Relaxed structures: BaSn on amorphous Al2O3

The learned potential PET-MAD made the oxide and the electrode by melting and quenching. DFT then relaxed the atoms toward forces of 0.1 eV/Å.

A periodic stack of oxide and electrode (Al58Ba14O87Sn13), relaxed in r2SCAN:
172
Lattice="10.5 0 0 0 10.5 0 0 0 27.1132" pbc="T T T"
O 6.241 3.478 0.192
O 8.992 3.982 0.171
Al 2.795 6.033 0.16
Al 0.406 0.713 0.434
O 4.065 1.464 0.396
Al 5.809 1.816 0.482
O 3.56 4.296 0.461
O 6.223 5.927 0.554
Al 2.863 2.721 0.719
O 0.98 5.77 0.739
O 1.8 10.188 0.694
Al 3.548 10.26 0.768
Al 0.766 7.583 1.04
Al 7.4 4.639 1.152
Al 5.671 7.571 1.191
O 9.574 8.202 1.154
Al 10.148 4.774 1.309
O 3.915 6.941 1.425
O 4.847 9.466 1.676
O 8.749 5.646 1.919
O 10.319 1.303 2.018
O 6.06 1.382 2.195
O 7.902 10.01 2.209
O 2.571 2.459 2.448
O 0.361 3.944 2.675
O 1.45 7.703 2.666
O 6.716 7.787 2.694
Al 8.563 8.393 2.717
Al 6.157 10.107 2.683
O 7.239 4.011 2.819
Al 3.083 6.944 3.034
Al 9.094 0.54 3.098
Al 0.891 2.3 3.11
O 2.755 5.24 3.268
Al 6.548 2.554 3.431
Al 3.313 3.628 3.633
Al 8.412 5.54 3.709
O 9.217 7.191 3.789
O 9.794 9.579 3.825
O 8.051 1.664 4.001
O 4.909 3.066 4.193
Al 0.968 4.936 4.166
Al 0.31 7.978 4.233
O 4.104 7.608 4.397
O 6.003 9.624 4.354
Al 6.074 7.687 4.492
O 0.65 1.366 4.56
O 6.855 5.917 4.657
O 1.92 3.51 4.776
O 9.722 4.807 4.776
O 1.188 6.521 4.942
O 1.521 9.137 4.972
Al 0.229 10.347 5.517
Al 3.032 8.491 5.646
Al 8.046 1.68 5.836
O 6.211 1.376 5.857
Al 1.465 2.254 6.039
Al 4.949 2.661 5.994
Al 6.96 4.865 6.122
O 6.725 8.165 6.163
Al 5.958 9.972 6.164
O 9.2 0.458 6.253
O 8.063 3.407 6.256
O 9.962 8.053 6.314
O 3.36 2.046 6.437
O 4.098 9.747 6.372
Al 9.654 4.451 6.581
Al 0.856 6.953 6.678
O 1.423 0.52 6.834
O 5.517 4.127 6.769
O 0.166 3.012 6.927
O 8.166 5.76 7.025
Al 8.314 7.589 7.049
O 2.456 7.604 7.064
Al 3.16 0.493 7.365
O 0.233 5.591 7.529
Ba 10.271 0.945 8.816
Ba 4.496 7.757 8.78
Sn 6.742 0.211 8.86
Ba 6.45 3.795 9.368
Sn 8.058 8.127 9.702
Sn 3.954 0.489 9.97
Ba 0.241 5.6 10.084
Sn 2.502 3.025 10.356
Sn 3.933 5.416 11.395
Ba 8.241 10.2 12.333
Sn 0.668 1.717 12.372
Sn 8.696 3.354 12.419
Ba 6.904 6.551 12.929
Ba 2.537 9.308 12.925
Ba 5.185 2.378 13.209
Ba 1.982 4.578 14.071
Sn 10.227 7.575 15.032
Sn 9.241 4.726 15.107
Sn 5.665 9.937 15.274
Ba 9.506 1.153 15.464
Sn 3.465 1.269 16.323
Sn 4.533 3.938 17.031
Ba 2.973 8.283 17.079
Sn 7.563 3.857 17.374
Ba 7.46 7.339 17.378
Ba 1.056 3.908 17.835
Ba 6.419 1.036 19.07
O 0.27 2.436 19.829
O 3.354 8.465 19.761
O 6.389 7.379 19.925
O 1.487 5.226 20.186
O 8.674 10.398 20.187
Al 10.084 0.92 20.346
O 0.553 9.87 20.348
Al 4.759 7.695 20.549
O 9.345 7.238 20.637
O 5.828 3.014 20.653
O 4.29 5.862 20.789
Al 2.042 9.054 20.776
Al 0.301 6.262 20.94
Al 5.546 4.647 21.175
Al 7.56 7.033 21.183
Al 9.4 9.074 21.175
Al 0.379 3.242 21.403
Al 2.82 4.95 21.383
O 1.47 7.516 21.575
O 2.131 3.298 21.827
O 5.105 8.896 21.843
O 6.878 0.809 22.012
O 9.801 1.845 22.057
O 10.315 4.891 22.105
O 6.863 5.579 22.073
O 7.865 8.496 22.137
Al 5.748 2.19 22.231
O 2.463 10.017 22.231
O 4.545 3.903 22.613
O 10.23 9.459 22.792
O 4.335 1.217 22.853
Al 6.819 9.724 22.857
Al 4.109 9.747 23.038
Al 8.289 1.629 23.059
Al 3.113 2.475 23.075
O 2.806 5.682 23.075
O 7.1 2.994 23.158
Al 2.067 7.235 23.231
Al 1.117 10.487 23.319
Al 7.025 4.678 23.667
Al 10.234 5.354 23.816
O 1.613 1.585 23.857
O 8.061 0.084 24.035
O 0.45 6.96 23.986
O 3.131 8.374 24.037
Al 3.981 4.901 24.241
O 5.588 9.626 24.168
Al 10.121 8.546 24.344
O 8.582 5.034 24.443
O 3.099 3.382 24.666
O 5.721 4.795 24.843
O 8.883 2.232 24.928
O 1.016 9.6 24.914
O 0.361 4.122 24.962
Al 1.514 2.793 25.165
O 8.912 8.17 25.446
Al 8.212 0.796 25.633
Al 9.195 3.787 25.588
Al 2.485 8.854 25.65
O 3.786 5.887 25.784
Al 5.717 9.646 25.907
O 3.981 9.564 26.294
O 6.561 0.718 26.384
Al 5.175 4.867 26.637
O 9.335 0.069 26.803
O 1.931 7.666 26.792
O 1.357 2.231 26.864
O 6.683 8.587 27.014
Al 8.534 8.826 26.967

A periodic stack of oxide and electrode (Al58Ba14O87Sn13), relaxed in r2SCAN:
172
Lattice="10.5 0 0 0 10.5 0 0 0 26.9279" pbc="T T T"
O 4.75 2.503 -0.001
O 6.122 0.049 0.075
O 4.147 5.423 0.067
O 10.399 7.491 0.11
O 6.98 4.067 0.234
Al 5.983 8.861 0.287
Al 5.296 4.135 0.49
O 0.636 1.759 0.579
O 7.712 8.337 0.643
Al 0.767 3.528 0.819
Al 5.928 1.447 1.009
Al 2.624 5.37 1.014
O 0.759 9.657 1.122
O 4.646 8.549 1.333
Al 8.107 3.626 1.47
O 7.602 1.867 1.737
O 2.35 3.753 1.713
O 9.859 4.049 1.772
O 1.893 6.677 1.917
Al 0.548 7.964 1.866
Al 1.009 0.67 1.994
O 4.953 4.225 2.274
Al 7.904 7.923 2.349
O 4.933 1.585 2.492
O 9.444 7.095 2.587
O 2.509 1.143 2.796
Al 3.565 2.928 2.752
O 7.759 4.779 2.767
O 6.402 7.077 2.762
Al 8.288 0.733 2.934
Al 4.829 7.943 2.916
O 10.08 0.72 3.034
Al 6.115 5.32 3.104
Al 9.509 5.334 3.231
O 7.758 9.496 3.245
Al 4.03 0.409 3.436
O 3.938 6.631 3.671
Al 2.127 6.657 3.746
O 1.184 8.255 3.701
O 4.632 9.33 4.042
O 0.649 5.558 4.073
O 3.145 3.508 4.448
O 8.209 1.383 4.587
Al 10.144 0.871 4.832
O 5.956 5.387 4.829
O 4.111 1.175 5.027
O 0.22 2.541 5.007
O 8.867 4.938 5.033
Al 7.855 9.187 5.075
Al 0.53 8.874 5.246
O 9.486 9.75 5.344
O 1.253 0.044 5.429
Al 1.695 3.366 5.567
Al 4.356 6.045 5.562
O 2.523 6.204 5.589
O 7.745 7.548 5.56
Al 7.45 5.844 5.681
Al 4.277 2.89 5.819
Al 9.53 3.545 5.906
Al 0.775 5.999 5.852
Al 4.953 9.281 5.873
O 6.636 10.151 6.038
Al 2.764 0.634 6.087
Al 7.287 1.501 6.117
O 0.438 7.597 6.424
O 4.928 7.57 6.362
O 5.92 2.557 6.495
O 0.539 4.399 6.592
O 2.644 2.319 6.703
O 4.421 4.531 6.681
O 8.621 2.443 6.913
O 3.63 9.88 6.869
O 7.176 5.299 7.316
Al 5.923 4.084 7.684
Ba 2.66 7.821 8.206
Ba 6.916 7.741 8.406
Ba 9.507 3.566 9.351
Ba 3.289 2.112 9.57
Sn 6.266 3.619 10.46
Sn 4.735 6.021 10.459
Sn 1.801 5.441 10.553
Sn 4.415 9.431 10.687
Sn 6.089 0.867 11.896
Sn 1.103 3.16 12.138
Sn 3.156 7.328 12.52
Ba 10.404 6.205 13.386
Ba 2.304 0.158 13.463
Ba 4.343 4.05 13.52
Ba 6.432 8.258 13.738
Ba 8.806 1.945 13.87
Sn 5.472 0.914 14.935
Sn 9.732 9.209 14.906
Sn 7.552 5.105 15.064
Sn 0.493 0.639 16.674
Sn 6.597 3.008 16.675
Sn 8.761 7.106 16.748
Ba 1.727 7.966 17.112
Ba 3.627 1.518 17.746
Ba 10.127 3.924 17.658
Ba 7.782 10.26 17.788
Ba 5.728 6.092 18.376
O 4.04 7.813 19.587
O 5.5 0.041 19.672
O 2.379 5.242 19.83
O 1.349 7.966 19.794
O 9.108 3.179 19.925
Al 2.67 6.891 20.255
Al 4.37 9.37 20.348
O 1.141 2.5 20.439
Al 9.2 6.783 20.439
O 2.791 10.363 20.403
O 6.274 2.882 20.495
O 7.599 5.742 20.515
Al 7.762 3.921 20.624
Al 1.22 9.463 20.611
O 10.477 0.202 20.709
Al 6.404 1.098 20.737
O 8.62 8.437 20.669
O 3.516 2.769 20.838
O 8.115 0.85 20.861
Al 9.94 1.958 20.862
Al 2.046 3.964 20.907
Al 2.399 1.414 21.147
O 5.074 5.312 21.288
Al 4.934 3.597 21.407
Al 8.983 9.92 21.416
Al 6.606 5.741 22.045
O 4.713 8.935 22.026
O 2.661 6.964 22.074
O 9.898 6.557 22.224
O 5.697 0.914 22.339
O 7.513 4.148 22.437
O 1.01 9.01 22.351
O 10.003 2.592 22.595
O 1.994 3.996 22.722
Al 0.999 7.28 22.69
O 1.831 1.083 22.77
Al 4.172 7.412 22.976
O 4.883 3.436 23.223
O 6.057 6.965 23.178
O 9.305 10.216 23.156
Al 8.659 3.279 23.548
Al 5.095 10.028 23.454
Al 0.601 10.368 23.529
Al 5.859 2.033 23.717
Al 1.15 2.536 23.665
Al 3.377 4.236 23.87
Al 9.482 6.15 23.962
O 7.601 1.902 24.194
O 3.845 5.936 24.239
O 6.778 9.581 24.158
O 3.923 8.787 24.293
O 0.676 6.67 24.351
Al 8.227 0.179 24.495
O 9.302 4.539 24.516
Al 6.837 7.83 24.486
O 4.75 0.966 24.58
O 0.337 1.356 24.754
O 2.671 2.95 24.907
O 8.506 7.427 24.908
O 1.034 9.437 25.005
Al 2.689 9.199 25.529
Al 3.634 1.674 25.758
Al 4.196 6.729 25.798
O 5.734 7.623 25.883
O 9.17 10.129 25.939
Al 1.066 6.643 26.046
Al 0.56 0.331 26.239
O 2.641 7.518 26.206
O 2.667 0.309 26.28
Al 9.047 8.402 26.378
O 1.301 5.018 26.755

A periodic stack of oxide and electrode (Al58Ba14O87Sn13), relaxed in r2SCAN:
172
Lattice="10.5 0 0 0 10.5 0 0 0 27.8064" pbc="T T T"
O 7.793 9.49 0.118
Al 3.539 1.177 0.177
O 4.405 2.724 0.201
O 5.515 7.488 0.324
Al 9.143 5.199 0.392
Al 1.903 5.558 0.523
O 4.91 10.4 0.543
O 8.58 3.491 0.668
Al 4.272 8.752 0.664
Al 6.003 3.139 0.76
Al 9.552 9.516 0.803
O 8.048 6.372 0.898
O 9.652 0.725 1.04
Al 6.602 10.468 0.988
O 6.962 1.679 1.061
O 0.226 5.135 1.128
O 1 9.435 1.297
Al 6.453 6.384 1.449
O 2.256 7.122 1.35
Al 1.031 0.916 1.571
O 5.611 4.754 1.621
Al 8.724 2.047 1.776
O 2.886 1.253 2.041
O 2.401 4.538 2.11
O 0.236 2.477 2.305
O 9.375 8.621 2.332
O 3.954 8.85 2.442
Al 0.71 4.16 2.554
Al 4.075 4.699 2.584
O 6.684 9.696 2.638
Al 2.898 7.502 2.912
Al 0.473 9.092 3.031
O 6.759 7.042 3.125
Al 7.87 8.463 3.216
O 0.625 0.282 3.383
O 8.106 1.873 3.413
O 4.088 6.28 3.417
Al 3.519 1.881 3.557
Al 5.115 9.657 3.58
O 4.43 3.469 3.786
O 1.496 7.909 3.919
O 5.012 0.899 3.958
Al 0.355 1.937 4.109
O 10.478 4.021 4.16
Al 5.483 6.894 4.389
Al 6.765 1.495 4.485
O 2.094 2.402 4.558
O 8.73 8.794 4.732
O 5.172 8.504 4.853
Al 5.082 3.905 5.442
O 1.774 5.478 5.548
O 5.812 5.555 5.482
O 7.284 0.315 5.647
O 10.052 1.272 5.551
O 6.438 2.811 5.648
Al 1.302 7.185 5.642
Al 8.949 10.399 5.592
Al 10.209 4.825 5.738
Al 2.137 3.763 5.818
O 10.088 6.633 5.805
O 8.505 4.593 6.276
Al 8.967 7.878 6.282
O 3.732 3.651 6.487
O 0.597 3.485 6.732
O 1.468 8.489 6.727
Al 7.106 5.65 6.781
Al 7.591 3.21 7.008
O 7.526 7.289 7.015
O 9.412 9.43 7.051
Al 10.323 1.917 7.235
O 8.636 2.069 7.739
O 6.531 4.376 7.857
Al 0.645 9.423 8
O 0.722 0.746 8.147
Ba 6.963 10.074 8.213
Ba 4.21 3.87 9.045
Sn 4.831 0.841 10.701
Ba 0.93 0.824 10.91
Ba 3.69 7.872 10.926
Ba 10.027 7.355 11.189
Sn 1.511 4.417 11.499
Sn 7.532 10.279 11.719
Ba 7.464 3.658 11.852
Sn 6.787 7.322 12.4
Sn 3.938 2.961 12.514
Sn 1.86 8.618 13.746
Sn 8.611 1.198 13.989
Sn 0.796 5.805 14.137
Ba 5.09 0.135 14.539
Ba 4.417 5.876 14.624
Sn 8.164 5.973 14.678
Ba 1.396 2.228 14.978
Ba 9.53 8.909 15.645
Sn 7.291 3.2 15.684
Sn 2.531 8.923 16.562
Sn 4.748 3.367 17.207
Sn 9.504 2.731 17.644
Ba 1.846 5.516 17.746
Ba 7.126 5.534 18.43
Ba 0.761 0.001 19.253
Ba 6.547 1.18 19.586
Al 10.008 3.908 20.011
O 0.757 5.261 20.285
O 0.149 8.012 20.503
O 0.214 2.491 20.925
O 3.172 3.845 20.91
O 8.963 0.084 20.954
O 8.841 5.035 20.956
Al 9.883 6.49 21.054
O 2.257 0.726 21.241
O 6.168 5.53 21.232
O 7.88 2.711 21.42
Al 9.277 1.682 21.62
Al 1.968 5.105 21.641
Al 2.19 2.425 21.703
Al 4.628 4.622 21.677
O 8.322 7.568 21.669
O 2.757 8.56 21.94
Al 3.635 10.288 21.908
Al 7.373 4.278 22.035
Al 1.062 8.239 21.963
Al 8.773 9.258 22.085
O 3.522 5.93 22.268
Al 6.839 6.828 22.355
O 0.804 6.455 22.478
O 5.664 3.558 22.683
O 1.488 3.784 22.77
O 5.561 7.847 22.996
O 10.384 9.109 22.969
O 3.33 2.173 23.145
Al 3.777 7.569 23.059
O 7.523 9.786 23.248
O 9.38 1.524 23.387
O 7.542 5.586 23.461
O 3.983 9.89 23.694
Al 4.989 2.318 23.83
Al 5.78 9.65 23.827
Al 0.577 5.738 24.126
O 9.805 4.517 24.213
O 6.22 1.074 24.317
Al 2.48 3.377 24.289
Al 8.043 0.718 24.402
Al 9.989 2.776 24.513
O 3.057 7.629 24.702
Al 10.423 8.944 24.745
O 2.068 5.096 24.784
O 10.024 7.092 24.759
Al 8.576 5.917 24.941
O 1.143 2.339 25.076
O 4.136 3.306 25.112
O 8.941 9.829 25.326
Al 3.465 9.383 25.444
O 1.344 9.793 25.359
O 5.371 8.915 25.549
O 8.617 2.211 25.587
O 7.532 7.24 25.839
O 4.803 5.935 25.89
Al 2.936 6.205 25.882
Al 1.714 0.912 26.006
O 3.453 0.62 26.152
Al 5.783 7.335 26.244
O 8.824 4.957 26.458
Al 8.419 8.616 26.516
Al 4.579 4.132 26.594
Al 8.046 3.386 26.726
O 6.36 3.774 26.927
O 1.462 6.642 26.881
O 3.059 8.731 27.211
O 3.13 4.898 27.28
O 10.069 8.468 27.262
O 1.66 1.264 27.727
Al 1.414 8.184 27.769
